Relaxed structures: RbCuVN2

In RbCuVN2, every V atom was replaced by Ti or Cr. Each began in the structure of RbCuVN2, and the atoms and the lattice relaxed within its symmetry.

RbCuVN2 (P-4m2), spin-polarized, unstable to distortion according to a learned potential, relaxed in PBEsol (GPAW):
{"group": "P-4m2", "cell": {"a": 3.515, "c": 6.405}, "sites": [["Cu", "1d", 0, 0, 0.5], ["N", "2g", 0, 0.5, 0.6435], ["Rb", "1a", 0, 0, 0], ["V", "1c", 0.5, 0.5, 0.5]]}

RbCuTiN2 (P-4m2), unstable to distortion according to a learned potential, relaxed in PBEsol (GPAW):
{"group": "P-4m2", "cell": {"a": 3.572, "c": 6.425}, "sites": [["Cu", "1d", 0, 0, 0.5], ["N", "2g", 0, 0.5, 0.6454], ["Rb", "1a", 0, 0, 0], ["Ti", "1c", 0.5, 0.5, 0.5]]}
